Relaxed structures from a DFT study of these cases:
- the reaction HfCl3* + F* + HCl(g) → HfCl4* + HF(g) at a top Hf atom (originally bonded to 6 F) on amorphous HfF4
- the reaction HfCl4* → Hf vacancy + HfCl4(g) at a top Hf atom (originally bonded to 6 F) on amorphous HfF4
- the reaction Hf* + 4 F* → Hf vacancy + HfF4(g) at a top Hf atom (originally bonded to 6 F) on amorphous HfF4
- the reaction Hf* + 4 F* + 4 HCl(g) → Hf vacancy + HfCl4(g) + 4 HF(g) at a top Hf atom (originally bonded to 6 F) on amorphous HfF4
- the reaction HfCl3* + F* + SiCl4(g) → HfCl4* + SiFCl3(g) at a top Hf atom (originally bonded to 6 F) on amorphous HfF4
- the reaction Hf* + 4 F* + 4 SiCl4(g) → Hf vacancy + HfCl4(g) + 4 SiFCl3(g) at a top Hf atom (originally bonded to 6 F) on amorphous HfF4
- a top Hf atom (originally bonded to 6 F) carrying 3 Cl (the surface has 3 F fewer) on amorphous HfF4
- a top Hf atom (originally bonded to 6 F) carrying 4 Cl (the surface has 4 F fewer) on amorphous HfF4

They can include metastable forms and reference structures, such as a clean host or a free molecule. Learned potentials proposed many of the starting structures, and made any amorphous part.

A slab (Cl4F80Hf21), relaxed in r2SCAN+rVV10 with the first 41 atoms held:
105
Lattice="11.8 0 0 0 11.8 0 0 0 30" pbc="T T F"
F 5.717 9.584 6
F 1.492 7.548 6.907
F 9.397 2.659 7.144
F 1.214 11.111 7.293
F 5.964 4.958 7.647
F 2.848 3.16 7.697
F 9.274 11.02 7.718
F 5.382 11.571 7.737
F 3.58 6.214 7.822
F 3.494 8.928 7.803
Hf 5.394 9.531 7.841
F 5.854 7.575 8.051
F 11.416 1.073 8.326
F 5.754 2.096 8.572
F 0.294 3.442 8.555
F 7.288 9.639 8.612
F 8.407 6.707 8.658
Hf 2.073 7.484 8.687
Hf 10.201 2.698 8.822
F 10.072 4.825 8.817
F 11.653 7.276 8.796
F 3.118 0.094 8.944
F 1.584 5.478 9.087
Hf 5.205 5.897 9.073
Hf 1.021 11.507 9.11
F 1.482 9.423 9.271
Hf 2.189 3.504 9.42
Hf 8.826 10.73 9.517
Hf 5.036 0.693 9.615
F 9.318 0.978 9.594
F 9.474 8.8 9.646
Hf 9.971 6.732 9.745
F 4.931 10.3 9.732
F 11.016 10.793 9.744
F 8.427 3.249 9.844
F 3.878 7.447 9.807
F 1.375 1.622 9.867
F 7.02 11.754 9.894
F 3.743 4.77 10.005
F 3.712 2.307 10.123
F 6.196 4.356 10.172
F 6.281 6.843 10.534
F 10.906 2.777 10.858
F 1.588 7.305 10.863
F 10.972 5.317 10.953
F 1.742 11.214 11.11
F 6.027 1.93 11.167
F 1.301 3.92 11.316
F 8.672 6.613 11.325
F 10.988 7.707 11.398
F 4.161 0.241 11.466
Hf 7.352 3.393 11.542
F 7.406 8.895 11.557
F 8.959 11.067 11.553
F 11.28 0.342 12.019
F 8.44 1.668 12.009
F 9.196 4.087 12.188
F 6.912 5.163 12.388
F 2.409 9.187 12.399
Hf 11.336 3.989 12.479
Hf 6.984 7.272 12.503
F 4.945 7.149 12.612
Hf 0.822 7.801 12.645
F 11.741 9.617 12.688
Hf 2.9 11.137 12.772
F 4.679 10.129 12.87
F 2.409 1.387 12.991
Hf 9.704 0.444 13.074
F 0.23 5.865 13.064
F 4.225 4.423 13.265
F 10.641 2.298 13.37
F 2.487 6.752 13.401
F 6.796 2.926 13.498
F 1.164 3.456 13.701
F 4.632 1.42 13.812
F 9.592 10.332 13.765
F 8.52 7.03 13.883
F 6.658 8.778 13.958
F 1.263 11.136 13.981
F 6.609 11.473 14.018
F 10.846 7.914 14.17
Hf 3.127 2.872 14.296
F 6.158 6.235 14.43
Hf 4.172 6.253 14.476
F 8.413 1.208 14.573
F 1.237 8.621 14.557
F 10.897 0.171 14.78
Cl 10.138 4.566 14.812
F 4.181 8.353 14.773
Hf 11.472 9.981 14.832
F 3.538 10.948 14.783
Hf 5.385 10.042 14.918
Hf 6.412 1.599 15.038
F 2.844 4.719 15.159
F 4.931 3.052 15.435
Hf 9.663 6.843 15.661
F 2.476 1.949 15.779
F 5.499 0.091 16.061
F 4.316 6.355 16.344
Cl 9.454 9.245 16.337
F 6.029 9.348 16.539
F 0.468 10.292 16.496
F 7.142 2.257 16.627
Cl 11.627 6.697 16.908
Cl 7.969 6.2 17.068

A slab (Cl4F80Hf21), relaxed in r2SCAN+rVV10 with the first 41 atoms held:
105
Lattice="11.8 0 0 0 11.8 0 0 0 30" pbc="T T F"
F 5.717 9.584 6
F 1.492 7.548 6.907
F 9.397 2.659 7.144
F 1.214 11.111 7.293
F 5.964 4.958 7.647
F 2.848 3.16 7.697
F 9.274 11.02 7.718
F 5.382 11.571 7.737
F 3.58 6.214 7.822
F 3.494 8.928 7.803
Hf 5.394 9.531 7.841
F 5.854 7.575 8.051
F 11.416 1.073 8.326
F 5.754 2.096 8.572
F 0.294 3.442 8.555
F 7.288 9.639 8.612
F 8.407 6.707 8.658
Hf 2.073 7.484 8.687
Hf 10.201 2.698 8.822
F 10.072 4.825 8.817
F 11.653 7.276 8.796
F 3.118 0.094 8.944
F 1.584 5.478 9.087
Hf 5.205 5.897 9.073
Hf 1.021 11.507 9.11
F 1.482 9.423 9.271
Hf 2.189 3.504 9.42
Hf 8.826 10.73 9.517
Hf 5.036 0.693 9.615
F 9.318 0.978 9.594
F 9.474 8.8 9.646
Hf 9.971 6.732 9.745
F 4.931 10.3 9.732
F 11.016 10.793 9.744
F 8.427 3.249 9.844
F 3.878 7.447 9.807
F 1.375 1.622 9.867
F 7.02 11.754 9.894
F 3.743 4.77 10.005
F 3.712 2.307 10.123
F 6.196 4.356 10.172
F 6.225 6.893 10.529
F 10.848 2.761 10.876
F 1.615 7.37 10.872
F 10.873 5.31 10.981
F 1.75 11.203 11.112
F 6.035 1.943 11.155
F 1.269 3.818 11.288
F 11.025 7.723 11.35
F 7.422 8.971 11.333
F 8.684 6.669 11.354
F 4.189 0.234 11.457
Hf 7.343 3.42 11.566
F 9.019 11.047 11.609
F 8.415 1.671 12.034
F 11.282 0.385 12.112
F 9.149 4.112 12.273
F 6.858 5.214 12.362
Hf 7.005 7.383 12.36
Hf 11.337 3.976 12.477
F 2.321 9.24 12.496
Hf 0.808 7.79 12.684
F 0.574 5.736 12.797
F 4.668 10.093 12.834
Hf 2.925 11.17 12.775
F 2.364 1.393 12.876
F 5.128 6.971 12.947
F 11.58 9.562 12.875
Hf 9.678 0.482 13.132
F 3.939 4.362 13.247
F 10.521 2.375 13.441
F 6.703 2.928 13.492
F 2.513 6.903 13.523
F 1.104 3.384 13.73
F 6.724 8.927 13.718
F 4.539 1.303 13.802
F 6.593 11.534 13.942
F 10.984 7.355 13.961
F 1.277 11.193 13.97
F 9.561 10.435 14.073
Hf 3.049 2.785 14.285
F 10.621 4.776 14.308
Cl 8.193 6.697 14.414
F 8.378 1.248 14.61
Hf 4.025 6.168 14.734
F 1.098 8.668 14.695
F 10.95 0.342 14.806
F 3.54 10.845 14.777
F 4.406 8.308 14.897
Hf 5.452 10.042 14.864
Hf 6.354 1.593 15.034
Hf 11.539 10.171 14.957
F 5.728 5.421 15.065
F 2.818 4.556 15.325
F 4.817 2.906 15.46
F 2.341 1.782 15.706
Hf 10.376 6.279 15.671
F 5.485 0.043 16.034
F 6.437 9.422 16.344
F 3.663 6.607 16.526
Cl 10.116 8.661 16.475
F 7.069 2.216 16.643
Cl 0.657 6.067 16.616
F 0.551 10.664 16.568
Cl 9.082 5.185 17.236

A slab (Cl4F80Hf21), relaxed in r2SCAN+rVV10 with the first 41 atoms held:
105
Lattice="11.8 0 0 0 11.8 0 0 0 30" pbc="T T F"
F 5.717 9.584 6
F 1.492 7.548 6.907
F 9.397 2.659 7.144
F 1.214 11.111 7.293
F 5.964 4.958 7.647
F 2.848 3.16 7.697
F 9.274 11.02 7.718
F 5.382 11.571 7.737
F 3.58 6.214 7.822
F 3.494 8.928 7.803
Hf 5.394 9.531 7.841
F 5.854 7.575 8.051
F 11.416 1.073 8.326
F 5.754 2.096 8.572
F 0.294 3.442 8.555
F 7.288 9.639 8.612
F 8.407 6.707 8.658
Hf 2.073 7.484 8.687
Hf 10.201 2.698 8.822
F 10.072 4.825 8.817
F 11.653 7.276 8.796
F 3.118 0.094 8.944
F 1.584 5.478 9.087
Hf 5.205 5.897 9.073
Hf 1.021 11.507 9.11
F 1.482 9.423 9.271
Hf 2.189 3.504 9.42
Hf 8.826 10.73 9.517
Hf 5.036 0.693 9.615
F 9.318 0.978 9.594
F 9.474 8.8 9.646
Hf 9.971 6.732 9.745
F 4.931 10.3 9.732
F 11.016 10.793 9.744
F 8.427 3.249 9.844
F 3.878 7.447 9.807
F 1.375 1.622 9.867
F 7.02 11.754 9.894
F 3.743 4.77 10.005
F 3.712 2.307 10.123
F 6.196 4.356 10.172
F 6.284 6.858 10.505
F 10.871 2.662 10.876
F 1.578 7.361 10.872
F 10.908 5.258 10.98
F 5.978 1.924 11.139
F 1.657 11.314 11.195
F 1.274 3.779 11.31
F 8.648 6.543 11.272
F 10.977 7.661 11.387
F 4.173 0.28 11.48
Hf 7.309 3.392 11.525
F 7.489 8.874 11.515
F 9.212 11.05 11.627
F 8.3 1.574 11.937
F 9.117 4.043 12.165
F 6.818 5.158 12.365
F 2.299 9.252 12.429
Hf 11.262 3.92 12.487
Hf 7.019 7.237 12.467
F 4.992 7.228 12.603
Hf 0.779 7.728 12.699
F 4.769 10.103 12.724
F 0.6 5.689 12.836
F 11.539 9.517 12.818
Hf 2.973 11.124 12.772
F 2.575 1.375 13.142
F 4.085 4.583 13.203
Hf 9.145 0.408 13.327
F 10.321 2.231 13.35
F 6.826 2.936 13.436
F 11.103 0.027 13.493
F 2.563 7 13.47
F 7.244 11.243 13.468
F 1.025 3.29 13.751
F 8.551 6.755 13.761
F 6.912 8.722 13.931
F 10.957 7.335 14.032
F 4.726 1.904 14.148
F 10.422 4.831 14.091
F 1.501 11.066 14.157
Hf 3.051 3.104 14.32
F 6.167 6.262 14.433
Hf 4.206 6.398 14.518
F 9.469 10.487 14.5
F 1.11 8.656 14.641
F 3.906 11.17 14.646
F 4.462 8.527 14.742
Hf 5.76 10.224 14.654
Hf 11.528 10.181 14.83
F 8.282 1.326 14.878
F 2.659 4.964 15.067
Hf 6.392 2.39 15.45
F 6.084 0.331 15.473
F 4.93 3.836 15.457
Hf 9.75 6.363 15.465
Cl 8.163 4.055 15.852
F 2.661 2.296 15.954
F 11.678 11.495 16.161
F 4.179 6.562 16.38
F 6.226 9.714 16.388
Cl 10.664 8.644 16.546
Cl 7.984 7.088 16.799
Cl 11.279 5.341 16.882
F 6.175 2.213 17.296
